Relaxed structures from a DFT study of Mo on Al's site in ScAl7N8 (Cm)

They can include metastable forms and reference structures, such as a clean host or a free molecule. Learned potentials proposed many of the starting structures, and made any amorphous part.

A periodic cell (Al55MoN64Sc8, charge -2, atomic moments summing to 2.2 μB), relaxed in r2SCAN:
128
Lattice="-10.0372 -6.3218 -0.0035 10.0372 -6.3218 0.0035 0.0141 -6.3218 10.9645" pbc="T T T"
N -2.921 -9.498 0.004
Al 0.018 -9.498 0.031
N 1.949 -9.498 0.011
N -2.707 -6.321 0.04
N 2.002 -6.322 0.007
Al 5.019 -6.322 0.04
N 6.985 -6.322 0.017
N -2.921 -3.146 0.004
Al 0.018 -3.146 0.031
N 1.949 -3.147 0.011
Al -2.491 -11.055 0.941
Al 2.545 -7.898 0.928
Al 7.546 -7.91 0.944
Al 2.545 -4.745 0.929
Al 2.517 -11.082 0.978
N -0.599 -10.988 0.997
N -0.553 -8.035 1.018
Al -7.521 -7.884 0.975
Al -2.439 -7.945 0.954
N 4.429 -7.841 0.967
N 4.429 -4.802 0.967
Al -2.438 -4.698 0.954
N -0.553 -4.608 1.018
N -0.599 -1.655 0.997
N -5.715 -7.855 1.149
N -5.714 -4.788 1.15
Al 5.025 -7.899 2.729
Al 5.025 -4.745 2.729
N -3.095 -11.074 2.755
Al -0.005 -11.051 2.761
N 1.885 -11.056 2.794
Al 5.03 -11.087 2.8
N -8.153 -7.909 2.79
Al -5.007 -7.878 2.796
N -3.087 -7.886 2.762
Al 0.046 -7.929 2.757
N 1.949 -7.923 2.766
N 6.942 -7.893 2.759
Al 10.032 -7.915 2.765
N -3.087 -4.758 2.762
Al 0.046 -4.715 2.757
N 1.949 -4.721 2.767
N 4.398 -6.322 3.546
Al -2.53 -9.479 3.64
N -0.648 -9.48 3.553
Al 7.508 -9.487 3.644
N -5.657 -6.322 3.621
Al 2.519 -6.322 3.64
N -0.647 -3.163 3.553
Al -2.476 -12.644 3.655
N -0.563 -12.643 3.67
Al 2.496 -12.644 3.659
Al -7.456 -9.472 3.659
N -5.545 -9.489 3.695
Al 2.582 -9.494 3.662
N 4.493 -9.477 3.698
Al -2.437 -6.322 3.651
N -0.515 -6.322 3.664
N -2.97 -12.644 5.477
Al 0.021 -12.644 5.505
N 1.966 -12.644 5.512
Sc 5.025 -12.644 5.521
N -7.978 -9.479 5.482
Al -4.991 -9.475 5.517
N -3.036 -9.474 5.494
Sc -0.006 -9.479 5.477
N 2.06 -9.487 5.486
Al 5.046 -9.49 5.52
N 7.001 -9.492 5.498
Sc 10.031 -9.487 5.481
N -2.942 -6.322 5.48
Al 0.036 -6.322 5.514
N 1.994 -6.322 5.504
Sc 4.99 -6.322 5.507
Al -2.472 -14.213 6.41
Al 2.546 -14.236 6.435
N -0.588 -11.151 6.45
Al -2.472 -11.074 6.41
Al 2.546 -11.051 6.435
Al 7.563 -11.077 6.433
Al -7.473 -11.038 6.432
Al -2.474 -7.888 6.429
Al 2.564 -7.928 6.436
N -0.588 -14.137 6.45
N 4.427 -10.975 6.483
N -5.598 -10.942 6.46
N -5.611 -7.991 6.479
N 4.439 -8.024 6.463
N -0.596 -7.807 6.466
N -0.595 -4.837 6.466
N -3.057 -14.254 8.204
Al 0.024 -14.207 8.216
N 1.923 -14.21 8.236
N -8.143 -11.061 8.218
Al 0.024 -11.08 8.216
N 1.923 -11.078 8.236
N 6.946 -11.051 8.242
N -3.057 -11.034 8.204
N -3.091 -7.914 8.238
Al 0.007 -7.891 8.226
N 1.894 -7.906 8.222
Al 0.007 -4.753 8.226
Al 5.027 -14.238 8.251
Al -4.982 -11.021 8.253
Al 5.027 -11.049 8.251
Al 5.055 -7.945 8.255
N -5.677 -12.644 8.839
N -0.611 -12.644 8.978
N -5.686 -9.457 9.004
N 4.352 -9.509 9.008
N -0.644 -6.322 9.023
Al -2.443 -15.798 9.144
N -0.53 -15.803 9.14
Al 2.491 -15.805 9.125
Al -7.518 -12.644 9.085
Al -2.511 -12.644 9.107
Al 7.509 -12.644 9.131
Al -2.443 -9.489 9.143
N -0.53 -9.484 9.14
Al 2.491 -9.483 9.125
Al 2.547 -12.644 9.156
N 4.474 -12.644 9.15
Mo -4.843 -12.643 10.736
Sc -5.004 -15.646 10.94
N -7.967 -12.644 10.936
Sc -5.004 -9.642 10.94
Sc -0.122 -12.643 10.962
Sc 10.036 -12.643 10.961

A periodic cell (Al55MoN64Sc8, atomic moments summing to 2.5 μB), relaxed in r2SCAN:
128
Lattice="-10.0372 -6.3218 -0.0035 10.0372 -6.3218 0.0035 0.0141 -6.3218 10.9645" pbc="T T T"
N -2.924 -9.486 0.004
Al 0.028 -9.483 0.031
N 1.982 -9.478 0.022
Sc 5.028 -9.456 0.026
N -2.984 -6.314 0.014
Sc -0.019 -6.317 0.002
N 2.057 -6.315 0.005
Al 5.054 -6.297 0.034
N 7.002 -6.317 0.019
Al 0.018 -3.159 0.027
N 1.963 -3.164 0.011
N -2.94 -3.148 0.009
Al -2.451 -11.055 0.941
Al -2.46 -7.914 0.948
Al 7.589 -7.896 0.947
Al 2.564 -4.75 0.943
N -0.553 -10.997 0.98
Al 2.56 -11.033 0.985
N -0.573 -7.999 0.997
Al -7.521 -7.945 0.991
Al 2.551 -7.876 0.951
N 4.435 -7.783 0.998
N 4.444 -4.804 0.981
Al -2.47 -4.722 0.956
N -0.584 -4.638 0.997
N -0.555 -1.642 0.98
N -5.617 -4.735 1.097
N -5.676 -7.918 1.155
Al -4.983 -11.067 2.74
N -3.07 -11.073 2.753
Al 0.029 -11.051 2.758
N 1.932 -11.054 2.774
Al 5.076 -11.064 2.812
Al -10.019 -7.91 2.76
N -8.122 -7.913 2.784
Al -4.962 -7.889 2.832
N -3.064 -7.882 2.768
Al 0.043 -7.921 2.753
N 1.95 -7.916 2.764
Al 5.056 -7.872 2.759
N 6.968 -7.884 2.758
N -3.063 -4.756 2.772
Al 0.041 -4.718 2.75
N 1.95 -4.721 2.76
N -0.619 -9.484 3.544
N -0.624 -3.157 3.544
Al -2.499 -9.485 3.641
Al 7.535 -9.478 3.646
N -5.635 -6.311 3.582
Al 2.522 -6.317 3.642
N 4.405 -6.309 3.551
Al -2.441 -12.637 3.663
N -0.527 -12.639 3.675
Al 2.515 -12.643 3.66
Al -7.453 -9.482 3.67
N -5.535 -9.487 3.693
Al 2.589 -9.482 3.668
N 4.507 -9.466 3.687
Al -2.421 -6.319 3.669
N -0.505 -6.319 3.666
Sc 5.026 -12.65 5.513
N -2.951 -12.645 5.486
Al 0.043 -12.645 5.517
N 1.993 -12.648 5.511
N -7.977 -9.478 5.484
Al -4.969 -9.477 5.513
N -3.016 -9.482 5.499
Sc -0.004 -9.485 5.482
N 2.065 -9.494 5.483
Al 5.07 -9.495 5.513
N 7.025 -9.488 5.502
Sc 10.03 -9.485 5.485
N -2.941 -6.325 5.489
Al 0.048 -6.324 5.514
N 2.003 -6.325 5.502
Sc 5.011 -6.326 5.496
Al -2.454 -14.211 6.424
Al 2.558 -14.242 6.438
Al -2.454 -11.081 6.425
Al 2.56 -11.053 6.435
Al 7.582 -11.081 6.435
Al -7.48 -11.04 6.417
N -5.602 -10.948 6.444
N 4.444 -8.025 6.448
Al -2.457 -7.889 6.433
Al 2.566 -7.933 6.42
N -0.571 -14.133 6.474
N -0.574 -11.158 6.473
N 4.445 -10.978 6.476
N -5.595 -8.003 6.488
N -0.578 -7.807 6.472
N -0.575 -4.841 6.473
N -3.059 -14.25 8.23
Al 0.042 -14.208 8.235
N 1.951 -14.215 8.249
Al -10.006 -11.077 8.226
N -8.105 -11.066 8.226
Al 0.037 -11.087 8.233
N 1.941 -11.086 8.241
Al 5.058 -11.06 8.236
N 6.973 -11.057 8.247
Al -4.965 -11.009 8.175
N -3.067 -11.048 8.235
Al 5.072 -7.964 8.202
Al -4.978 -7.923 8.245
N -3.066 -7.916 8.246
Al 0.028 -7.894 8.228
N 1.926 -7.906 8.225
N -5.579 -12.647 8.891
Al -7.466 -12.65 9.044
N -0.616 -12.648 9.026
N -5.631 -9.495 9.045
N 4.381 -9.508 9.004
Al -2.42 -15.807 9.141
N -0.507 -15.807 9.146
Al 2.519 -15.808 9.132
Al -2.501 -12.654 9.121
Al 2.587 -12.645 9.148
Al 7.546 -12.645 9.141
Al -2.429 -9.485 9.144
N -0.519 -9.487 9.144
Al 2.509 -9.492 9.12
N -0.598 -6.325 9.052
N 4.505 -12.651 9.152
Sc -4.988 -15.748 10.931
N -7.776 -12.652 10.941
Mo -5.162 -12.72 10.9
Sc -9.926 -12.64 10.951

A periodic cell (Al55MoN64Sc8, charge +2, atomic moments summing to 0.9 μB), relaxed in r2SCAN:
128
Lattice="-10.0372 -6.3218 -0.0035 10.0372 -6.3218 0.0035 0.0141 -6.3218 10.9645" pbc="T T T"
N -2.954 -9.491 -0.001
Al 0.032 -9.472 0.022
N 1.993 -9.472 0.016
Sc 5.022 -9.456 0.01
N -3.097 -6.322 0.007
Al 5.067 -6.322 0.029
N 7.017 -6.322 0.015
N -2.954 -3.154 -0.001
Al 0.031 -3.172 0.022
N 1.993 -3.171 0.016
Sc 5.023 -3.188 0.01
Al -2.447 -11.062 0.946
Al 7.59 -7.904 0.949
N -0.555 -10.973 0.981
Al 2.476 -11.041 0.967
Al -2.452 -7.953 0.959
N -0.586 -7.984 0.984
Al -7.562 -7.924 0.964
Al 2.563 -7.877 0.953
N 4.449 -7.807 0.995
Al 2.563 -4.767 0.953
N 4.449 -4.837 0.994
Al -2.453 -4.691 0.958
N -0.587 -4.66 0.983
N -0.555 -1.67 0.98
N -5.636 -7.806 1.051
N -5.635 -4.837 1.051
Al 0.043 -7.918 2.749
Al 0.042 -4.725 2.749
Al -4.967 -11.09 2.753
N -3.062 -11.077 2.751
N 1.939 -11.051 2.767
Al 5.086 -11.07 2.833
Al 0.026 -11.045 2.759
Al -10.011 -7.921 2.755
N -8.098 -7.915 2.763
Al -4.952 -7.896 2.83
N -3.067 -7.888 2.754
N 1.95 -7.917 2.755
Al 5.071 -7.876 2.757
N 6.976 -7.889 2.755
N -3.067 -4.756 2.754
N 1.95 -4.727 2.755
N -0.619 -9.478 3.541
N -5.634 -6.322 3.548
N 4.401 -6.322 3.543
N -0.619 -3.165 3.54
Al -2.494 -9.491 3.645
Al 7.543 -9.475 3.648
Al 2.516 -6.322 3.641
Al -2.428 -12.644 3.656
N -0.511 -12.644 3.665
Al 2.511 -12.644 3.653
Al -7.455 -9.488 3.662
N -5.533 -9.49 3.661
Al 2.582 -9.478 3.665
N 4.504 -9.476 3.665
Al -2.419 -6.322 3.668
N -0.511 -6.322 3.659
N -2.94 -12.643 5.477
Al 0.052 -12.643 5.513
N 2.006 -12.643 5.503
Sc 5.017 -12.644 5.503
N -7.962 -9.478 5.478
Al -4.966 -9.48 5.507
N -3.017 -9.482 5.495
Sc 0.004 -9.483 5.479
N 2.075 -9.487 5.482
Al 5.071 -9.485 5.51
N 7.02 -9.484 5.499
N -2.948 -6.322 5.481
Al 0.05 -6.322 5.508
N 2.004 -6.322 5.498
Sc 5.027 -6.322 5.474
Sc 0.003 -3.16 5.478
Al -2.445 -14.209 6.411
Al 2.567 -14.239 6.431
Al -2.445 -11.078 6.412
Al 7.587 -11.079 6.429
Al -7.478 -11.044 6.411
Al 2.567 -11.048 6.431
Al -2.45 -7.886 6.426
Al 2.56 -7.921 6.415
N -0.566 -14.128 6.473
N -0.566 -11.158 6.473
N -5.594 -10.965 6.454
N 4.453 -10.963 6.481
N -5.584 -8.002 6.476
N 4.444 -8 6.457
N -0.568 -7.808 6.467
N -0.568 -4.835 6.467
N -3.066 -14.243 8.231
Al 0.048 -14.205 8.229
N 1.955 -14.207 8.243
Al -10.003 -11.073 8.219
N -8.087 -11.065 8.229
Al 0.048 -11.082 8.229
N 1.955 -11.081 8.242
Al 5.073 -11.056 8.234
N 6.979 -11.051 8.243
Al -4.953 -10.977 8.175
N -3.067 -11.044 8.231
Al 5.084 -7.989 8.179
Al -4.965 -7.91 8.23
N -3.059 -7.915 8.24
Al 0.034 -7.893 8.223
N 1.951 -7.9 8.232
N -0.622 -12.644 9.037
N -5.624 -9.478 9.046
N 4.414 -9.487 9.049
N -0.592 -6.322 9.034
Al -2.417 -15.811 9.135
N -0.505 -15.801 9.146
Al 2.521 -15.794 9.121
Al -7.51 -12.644 9.077
N -5.54 -12.644 9.058
Al -2.485 -12.644 9.068
Al 2.607 -12.644 9.138
Al 7.554 -12.644 9.126
Al -2.418 -9.476 9.135
N -0.505 -9.487 9.146
Al 2.521 -9.493 9.121
N 4.523 -12.644 9.152
N -7.85 -12.644 10.947
Mo -5.097 -12.644 10.947
Sc -9.992 -12.644 10.953
Sc 0.043 -12.644 10.959
N 2.101 -12.644 10.963

A periodic cell (Al27MoN32Sc4, charge -2, atomic moments summing to 2.3 μB), relaxed in r2SCAN:
64
Lattice="-5.0116 6.3218 5.4805 5.0116 6.3218 -5.4805 -5.0257 6.3218 -5.484" pbc="T T T"
Al 0.013 11.074 -8.22
N -0.658 9.532 -7.504
Al -2.507 9.466 -7.357
Al -2.444 12.63 -7.297
N -0.539 12.637 -7.301
Sc -0.04 9.305 -5.544
Al -4.974 9.41 -5.479
N -3.022 9.447 -5.492
N 2.057 9.438 -5.492
N -2.95 12.627 -5.476
Al -4.989 15.847 -5.463
N -3.045 15.806 -5.485
Sc -5.031 12.623 -5.342
Al 2.556 7.877 -4.555
N -5.61 10.852 -4.552
Al -2.429 11.043 -4.571
N -0.561 11.107 -4.56
Al -2.437 14.216 -4.569
N -5.569 7.925 -4.508
Al -2.42 7.889 -4.516
N -5.608 14.392 -4.54
N -5.571 17.352 -4.515
N -0.615 7.887 -4.24
Al -4.97 10.961 -2.787
N -3.048 11.014 -2.772
Al 0.013 11.044 -2.793
N -3.063 14.242 -2.768
Al -4.995 14.276 -2.759
N -3.107 4.732 -2.689
Al 0.038 4.744 -2.652
N 1.944 4.757 -2.727
Al -4.993 7.882 -2.734
N -3.092 7.887 -2.705
N 1.964 7.868 -2.706
Al 0.066 7.871 -2.606
N -5.631 12.601 -2.323
N -5.664 9.43 -1.987
Al -7.454 12.646 -1.969
N -0.61 12.628 -1.999
Al -7.521 9.477 -1.86
Al -2.511 12.632 -1.86
Al -2.438 3.141 -1.825
N -0.522 3.111 -1.803
Al -2.48 6.309 -1.818
N -0.592 6.3 -1.803
Al -2.422 9.472 -1.834
N -0.513 9.506 -1.789
Mo -5.212 12.648 -0.216
Sc -9.946 12.64 -0.081
N -7.803 12.622 -0.061
Al -4.97 6.306 0.015
N -3.013 6.311 0.03
N -2.925 9.503 -0.015
Sc -5.008 9.621 -0.041
N -2.922 12.65 -0.022
Al -2.466 4.672 0.92
N -5.577 7.827 0.922
Al -2.457 7.942 0.918
Al -2.456 11.087 0.912
Al -7.492 11.037 0.986
N -5.7 11.026 1.196
N -3.104 4.717 2.72
Al -5.004 7.89 2.686
N -3.109 7.907 2.711

A periodic cell (Al55MoN64Sc8, charge -2, atomic moments summing to 2.3 μB), relaxed in r2SCAN:
128
Lattice="-10.0372 -6.3218 -0.0035 10.0372 -6.3218 0.0035 0.0141 -6.3218 10.9645" pbc="T T T"
N -2.912 -9.485 0.009
Al 0.036 -9.489 0.035
N 1.981 -9.487 0.014
N -2.866 -6.302 0.02
Sc -0.073 -6.314 0.006
N 2.035 -6.321 0.008
Al 5.045 -6.321 0.039
N 7 -6.318 0.02
N -2.937 -3.151 0.01
Al 0.02 -3.152 0.035
N 1.955 -3.162 0.011
Al -2.459 -11.053 0.937
Al -2.47 -7.898 0.938
Al 2.57 -7.892 0.938
Al 7.567 -7.907 0.94
Al 2.57 -4.747 0.936
Al 2.593 -11.051 0.977
N -0.562 -10.999 0.984
N -0.564 -8.014 1.008
Al -7.496 -7.929 0.989
N 4.448 -7.831 0.975
N 4.45 -4.811 0.973
Al -2.469 -4.724 0.952
N -0.57 -4.62 1.018
N -0.572 -1.64 0.987
N -5.703 -7.938 1.195
N -5.634 -4.73 1.23
Al -4.987 -11.066 2.734
Al 5.052 -7.9 2.739
N -3.068 -11.07 2.754
Al 0.028 -11.053 2.755
N 1.92 -11.06 2.783
Al -10.022 -7.906 2.758
N -8.135 -7.905 2.795
Al -4.967 -7.887 2.82
N -3.056 -7.88 2.775
Al 0.06 -7.927 2.751
N 1.967 -7.924 2.766
N 6.97 -7.891 2.762
N -3.041 -4.758 2.795
Al 0.057 -4.714 2.756
N 1.965 -4.719 2.766
Al 5.094 -11.08 2.863
N -0.616 -9.484 3.547
Al -2.498 -9.478 3.639
N -5.63 -6.328 3.631
Al 2.541 -6.322 3.643
N 4.422 -6.321 3.553
N -0.615 -3.155 3.554
Al -2.455 -12.639 3.663
N -0.541 -12.637 3.677
Al 2.523 -12.643 3.664
Al -7.438 -9.469 3.665
N -5.524 -9.491 3.704
Al 2.603 -9.496 3.667
N 4.517 -9.472 3.717
Al 7.544 -9.48 3.653
Al -2.402 -6.323 3.668
N -0.483 -6.323 3.672
Sc 0.008 -15.802 5.485
Sc -5.036 -12.646 5.519
N -2.954 -12.643 5.487
Al 0.041 -12.641 5.514
N 1.984 -12.641 5.517
Sc 5.056 -12.644 5.529
N -7.967 -9.47 5.484
Al -4.962 -9.467 5.513
N -3.003 -9.47 5.5
Sc 0.003 -9.483 5.481
N 2.066 -9.496 5.485
Al 5.078 -9.499 5.521
N 7.035 -9.491 5.511
N -2.911 -6.322 5.492
Al 0.067 -6.322 5.521
N 2.021 -6.322 5.509
Al -2.454 -14.207 6.429
Al 2.565 -14.233 6.439
Al -2.46 -11.076 6.428
Al 2.564 -11.052 6.439
Al 7.595 -11.079 6.442
Al -7.452 -11.028 6.425
N -5.582 -10.924 6.437
N 4.453 -8.048 6.44
Al -2.442 -7.886 6.437
Al 2.582 -7.938 6.433
N -0.571 -14.13 6.466
N -0.575 -11.153 6.466
N 4.447 -10.98 6.485
N -5.59 -7.984 6.474
N -0.565 -7.805 6.475
N -0.565 -4.838 6.475
N -3.046 -14.253 8.225
Al 0.037 -14.201 8.232
N 1.939 -14.206 8.242
Al -10.003 -11.073 8.232
N -8.119 -11.054 8.215
Al 0.033 -11.083 8.231
N 1.937 -11.08 8.242
N 6.975 -11.053 8.249
Al -4.98 -11.014 8.224
N -3.056 -11.035 8.224
Al 5.073 -7.971 8.214
Al -4.978 -7.903 8.238
N -3.061 -7.906 8.243
Al 0.03 -7.891 8.237
N 1.914 -7.907 8.224
Al 5.054 -11.054 8.25
N -5.623 -12.666 8.716
Al -7.444 -12.633 9.042
N -0.612 -12.643 9.008
N 4.374 -9.516 9.004
N -5.656 -9.439 8.976
N -0.509 -15.802 9.146
Al 2.524 -15.807 9.123
Al -2.516 -12.638 9.136
N 4.498 -12.642 9.15
Al 7.545 -12.641 9.147
N -0.521 -9.484 9.147
Al 2.511 -9.481 9.127
N -0.604 -6.32 9.05
Al -2.422 -15.797 9.152
Al 2.576 -12.643 9.154
Al -2.436 -9.489 9.153
Mo -5.208 -12.626 10.795
Sc -4.99 -15.675 10.943
N -7.804 -12.651 10.935
Sc -5.024 -9.611 10.933
Sc -9.92 -12.643 10.955

A periodic cell (Al27MoN32Sc4, charge +3), relaxed in HSE06:
64
Lattice="-5.0116 6.3218 5.4805 5.0116 6.3218 -5.4805 -5.0257 6.3218 -5.484" pbc="T T T"
Al 0.018 11.063 -8.21
N -0.629 9.494 -7.404
Al -2.518 9.471 -7.32
Al -2.436 12.642 -7.299
N -0.527 12.642 -7.3
Mo -0.008 6.318 -5.471
N 1.862 6.32 -5.463
Al -4.997 9.479 -5.465
N -3.029 9.477 -5.465
Sc -0.011 9.537 -5.491
N 2.042 9.481 -5.484
N -2.979 12.642 -5.491
Al -4.997 15.806 -5.465
N -3.029 15.807 -5.465
Al -2.475 11.087 -4.554
Al -2.474 14.197 -4.554
N -0.572 7.767 -4.497
Al -2.562 7.91 -4.527
N -5.597 7.969 -4.509
Al 2.581 7.997 -4.491
N -5.612 10.965 -4.505
N -0.591 11.157 -4.491
N -5.611 14.319 -4.506
N -5.597 17.315 -4.509
Al -4.966 10.96 -2.786
Al -4.966 14.324 -2.786
N -3.077 4.724 -2.73
N 1.941 4.748 -2.725
Al -4.993 7.899 -2.73
N -3.077 7.917 -2.73
N 1.941 7.892 -2.725
N -3.084 11.046 -2.732
Al 0.024 11.082 -2.734
N -3.084 14.238 -2.732
Al 0.06 4.749 -2.643
Al 0.06 7.891 -2.644
N -0.626 6.32 -1.95
N -5.641 9.468 -1.924
Al -7.531 12.642 -1.861
Al -2.49 12.642 -1.938
N -0.632 12.642 -1.908
Al -2.44 3.16 -1.827
N -0.525 3.156 -1.829
Al -2.52 6.32 -1.84
Al -7.529 9.491 -1.839
Al -2.439 9.48 -1.827
N -0.524 9.484 -1.829
N -5.545 12.642 -1.812
Al -4.98 6.32 0.027
N -3.028 6.32 0.01
Sc -0.016 6.32 0.004
Sc -5.022 9.425 -0.011
N -2.969 9.481 -0.004
Sc -9.986 12.642 -0.012
N -7.894 12.642 -0.003
Al -2.471 4.737 0.938
Al -2.47 7.903 0.938
N -5.602 7.806 0.99
Al -2.431 10.966 0.989
Al -7.574 11.053 0.954
N -5.584 11.194 0.984
Al -4.987 7.881 2.746
N -3.072 4.755 2.756
N -3.072 7.886 2.756

A periodic cell (Al27MoN32Sc4, charge +2, net moment 1 μB), relaxed in HSE06:
64
Lattice="-5.0116 6.3218 5.4805 5.0116 6.3218 -5.4805 -5.0257 6.3218 -5.484" pbc="T T T"
Al 0.01 11.059 -8.21
N -0.628 9.487 -7.401
Al -2.517 9.477 -7.324
Al -2.44 12.642 -7.3
N -0.53 12.642 -7.297
N 1.895 6.32 -5.471
Al -5 9.471 -5.464
N -3.038 9.481 -5.468
Sc -0.008 9.518 -5.479
N 2.045 9.477 -5.482
N -2.977 12.642 -5.488
Al -5 15.813 -5.464
N -3.038 15.803 -5.468
Al -2.473 11.086 -4.55
Al -2.473 14.198 -4.55
Al -2.53 7.923 -4.517
Al 2.561 7.941 -4.528
N -5.596 7.959 -4.511
N -5.612 10.957 -4.511
N -0.588 11.155 -4.493
N -5.612 14.327 -4.511
N -5.596 17.325 -4.511
N -0.605 7.806 -4.444
Al -4.966 10.973 -2.786
Al -4.966 14.312 -2.786
N -3.088 4.725 -2.723
Al 0.062 4.748 -2.656
N 1.95 4.751 -2.727
Al -5.001 7.903 -2.73
N -3.088 7.915 -2.723
Al 0.062 7.892 -2.657
N 1.95 7.889 -2.727
N -3.077 11.046 -2.733
Al 0.019 11.082 -2.732
N -3.077 14.238 -2.733
N -0.622 6.32 -1.934
N -5.639 9.475 -1.92
Al -7.505 12.642 -1.885
N -5.537 12.642 -1.896
Al -2.502 12.642 -1.884
N -0.626 12.642 -1.901
Al -2.442 3.159 -1.824
N -0.526 3.153 -1.823
Al -2.516 6.32 -1.839
Al -7.529 9.485 -1.843
Al -2.442 9.481 -1.824
N -0.526 9.487 -1.823
Al -4.979 6.32 0.028
N -3.027 6.32 0.015
Sc -0.015 6.32 0.009
Sc -5.02 9.444 0.002
N -2.967 9.485 -0.002
Sc -9.952 12.642 -0.011
N -7.84 12.642 -0.014
Mo -5.107 12.642 -0.017
Al -2.469 4.726 0.936
Al -2.469 7.914 0.936
N -5.6 7.807 0.988
Al -7.542 11.04 0.964
Al -2.451 11.021 0.952
N -5.616 11.156 1.036
Al -4.992 7.88 2.749
N -3.077 4.751 2.752
N -3.077 7.889 2.752

A periodic cell (Al27MoN32Sc4, charge +1, net moment 2 μB), relaxed in HSE06:
64
Lattice="-5.0116 6.3218 5.4805 5.0116 6.3218 -5.4805 -5.0257 6.3218 -5.484" pbc="T T T"
Al 0.003 11.053 -8.214
N -0.631 9.477 -7.413
Al -2.518 9.476 -7.326
Al -2.445 12.642 -7.301
N -0.532 12.642 -7.295
Mo -0.245 6.319 -5.469
N 1.921 6.32 -5.467
Al -5.007 9.466 -5.462
N -3.052 9.488 -5.47
Sc 0.015 9.53 -5.491
N 2.066 9.472 -5.478
N -2.978 12.642 -5.486
Al -5.007 15.818 -5.462
N -3.052 15.796 -5.47
N -5.59 7.948 -4.514
Al 2.548 7.895 -4.544
Al -2.507 7.952 -4.501
N -5.607 10.955 -4.518
Al -2.474 11.087 -4.545
N -0.59 11.161 -4.495
Al -2.474 14.197 -4.545
N -5.607 14.329 -4.518
N -5.59 17.336 -4.514
N -0.613 7.909 -4.424
Al -4.965 11.003 -2.784
Al -4.965 14.281 -2.784
N -3.097 4.723 -2.711
Al 0.061 4.739 -2.672
N 1.954 4.752 -2.722
Al -5.008 7.909 -2.734
N -3.097 7.917 -2.711
Al 0.061 7.901 -2.673
N 1.953 7.889 -2.722
N -3.069 11.046 -2.731
Al 0.012 11.084 -2.732
N -3.069 14.238 -2.731
N -5.562 12.642 -1.975
N -0.621 6.32 -1.939
N -5.643 9.485 -1.932
Al -7.474 12.642 -1.911
N -0.62 12.642 -1.893
N -0.526 3.148 -1.815
Al -2.438 3.154 -1.82
Al -2.514 6.32 -1.839
Al -7.53 9.486 -1.845
Al -2.438 9.487 -1.82
N -0.526 9.492 -1.816
Al -2.52 12.642 -1.829
Al -4.979 6.32 0.029
N -3.024 6.32 0.018
Sc -0.016 6.32 0.004
Sc -4.997 9.432 -0.01
N -2.946 9.49 0.002
Sc -9.916 12.642 -0.013
N -7.77 12.642 -0.005
Al -2.461 4.719 0.94
Al -2.461 7.922 0.94
Al -2.464 11.067 0.936
N -5.602 7.801 0.986
Al -7.518 11.01 0.98
N -5.625 11.053 1.057
N -3.089 4.747 2.748
Al -5 7.878 2.749
N -3.089 7.893 2.748

A periodic cell (Al27MoN32Sc4, net moment 3 μB), relaxed in HSE06:
64
Lattice="-5.0116 6.3218 5.4805 5.0116 6.3218 -5.4805 -5.0257 6.3218 -5.484" pbc="T T T"
Al 0 11.057 -8.2
N -0.638 9.481 -7.415
Al -2.519 9.476 -7.326
Al -2.449 12.642 -7.293
N -0.54 12.642 -7.287
Al -4.998 9.446 -5.461
Sc -0.008 9.444 -5.472
N -3.043 9.472 -5.467
N 2.054 9.457 -5.477
N -2.971 12.642 -5.474
Al -4.998 15.838 -5.461
N -3.044 15.812 -5.467
Sc -5.038 12.642 -5.426
Al -2.461 11.074 -4.552
Al -2.461 14.21 -4.552
N -5.585 7.937 -4.503
Al -2.481 7.926 -4.484
Al 2.546 7.883 -4.543
N -5.614 10.921 -4.532
N -0.58 11.141 -4.514
N -5.614 14.363 -4.532
N -5.585 17.346 -4.503
N -0.633 7.884 -4.34
Al -4.968 10.992 -2.798
Al -4.968 14.292 -2.798
N -3.107 4.731 -2.694
N 1.952 4.756 -2.712
Al -5.012 7.905 -2.72
N -3.106 7.909 -2.694
Al 0.048 7.886 -2.65
N 1.952 7.884 -2.712
N -3.063 11.04 -2.743
Al 0.011 11.072 -2.748
N -3.063 14.244 -2.743
Al 0.048 4.755 -2.65
N -5.586 12.642 -2.118
N -0.618 6.32 -1.865
N -5.65 9.48 -1.936
Al -7.48 12.642 -1.944
N -0.607 12.642 -1.924
N -0.526 3.137 -1.8
Al -2.44 3.154 -1.815
Al -2.508 6.32 -1.818
Al -7.531 9.486 -1.846
Al -2.44 9.486 -1.815
N -0.526 9.504 -1.8
Al -2.506 12.642 -1.844
Mo -5.219 12.64 -0.121
Al -4.979 6.321 0.031
N -3.026 6.32 0.034
Sc -5.02 9.52 0.008
N -2.957 9.506 0.003
Sc -9.925 12.642 -0.027
N -7.78 12.642 -0.037
N -3.029 12.642 -0.011
Al -2.468 4.701 0.931
Al -2.468 7.94 0.931
Al -2.465 11.079 0.938
N -5.591 7.822 0.966
Al -7.493 11.035 0.996
N -5.646 11.078 1.142
N -3.097 4.736 2.736
Al -5.001 7.89 2.733
N -3.097 7.904 2.736
